Relaxed crystal structures

GeTe (Cmc21), relaxed in r2SCAN+D4:
{"group": "Cmc2_1", "cell": {"a": 4.124, "b": 11.981, "c": 4.65}, "sites": [["Ge", "4a", 0, 0.1379, 0], ["Te", "4a", 0, 0.3622, 0.1004]]}

SbAs (P63mc), relaxed in r2SCAN+D4:
{"group": "P6_3mc", "cell": {"a": 3.892, "c": 8.755}, "sites": [["Sb", "2a", 0, 0, 0], ["As", "2b", "1/3", "2/3", 0.1673]]}

GeSe (Cmc21), relaxed in r2SCAN+D4:
{"group": "Cmc2_1", "cell": {"a": 3.82, "b": 11.173, "c": 4.533}, "sites": [["Ge", "4a", 0, 0.1304, 0], ["Se", "4a", 0, 0.3525, 0.1244]]}

SbP (Cmc21), relaxed in r2SCAN+D4:
{"group": "Cmc2_1", "cell": {"a": 3.84, "b": 11.57, "c": 4.566}, "sites": [["Sb", "4a", 0, 0.1328, 0], ["P", "4a", 0, 0.3481, 0.1279]]}

GeSe (Cmc21), relaxed in r2SCAN+D4:
{"group": "Cmc2_1", "cell": {"a": 5.647, "b": 5.727, "c": 5.743}, "sites": [["Ge", "4a", 0, 0.2799, 0], ["Se", "4a", 0, 0.7312, 0.0519]]}

GeTe (Cmc21), relaxed in r2SCAN+D4:
{"group": "Cmc2_1", "cell": {"a": 6.013, "b": 6.097, "c": 6.128}, "sites": [["Ge", "4a", 0, 0.2864, 0], ["Te", "4a", 0, 0.7433, 0.0502]]}

GeTe (Cmc21), relaxed in r2SCAN+D4:
{"group": "Cmc2_1", "cell": {"a": 3.924, "b": 11.343, "c": 6.126}, "sites": [["Ge", "4a", 0, 0.1835, 0], ["Te", "4a", 0, 0.1507, 0.4657]]}

GeTe (P63mc), relaxed in r2SCAN+D4:
{"group": "P6_3mc", "cell": {"a": 4.032, "c": 8.42}, "sites": [["Ge", "2a", 0, 0, 0], ["Te", "2b", "1/3", "2/3", 0.1792]]}

SiSe (Cmc21), relaxed in r2SCAN+D4:
{"group": "Cmc2_1", "cell": {"a": 3.662, "b": 10.849, "c": 4.497}, "sites": [["Si", "4a", 0, 0.1261, 0], ["Se", "4a", 0, 0.3466, 0.1429]]}

GeSe (Pca21), relaxed in r2SCAN+D4:
{"group": "Pca2_1", "cell": {"a": 5.745, "b": 5.756, "c": 5.756}, "sites": [["Ge", "4a", 0.0296, 0.2207, 0], ["Se", "4a", 0.0188, 0.2291, 0.4498]]}

GeSe (R-3m), relaxed in r2SCAN+D4:
{"group": "R-3m", "cell": {"a": 3.752, "c": 23.668}, "sites": [["Ge", "6c", 0, 0, 0.2078], ["Se", "6c", 0, 0, 0.4024]]}

GeSe (Pnma), relaxed in r2SCAN+D4:
{"group": "Pnma", "cell": {"a": 11.009, "b": 3.79, "c": 4.593}, "sites": [["Ge", "4c", 0.1252, 0.25, 0.1184], ["Se", "4c", 0.8512, 0.25, 0.512]]}
